Relaxed crystal structures

CsAg3Te3 (Pm-3n), relaxed in r2SCAN:
{"group": "Pm-3n", "cell": {"a": 7.8}, "sites": [["Cs", "2a", 0, 0, 0], ["Ag", "6c", 0.25, 0, 0.5], ["Te", "6d", 0.25, 0.5, 0]]}

CsAg3Te3 (C2/m), relaxed in r2SCAN:
{"group": "C2/m", "cell": {"a": 18.344, "b": 4.733, "c": 10.437, "beta": 91.04}, "sites": [["Cs", "2b", 0, 0.5, 0], ["Cs", "2d", 0, 0.5, 0.5], ["Ag", "4i", 0.3012, 0, 0.7892], ["Ag", "4i", 0.738, 0, 0.9131], ["Ag", "4i", 0.741, 0, 0.606], ["Te", "4i", 0.8771, 0, 0.7486], ["Te", "4i", 0.1479, 0, 0.8799], ["Te", "4i", 0.1519, 0, 0.603]]}
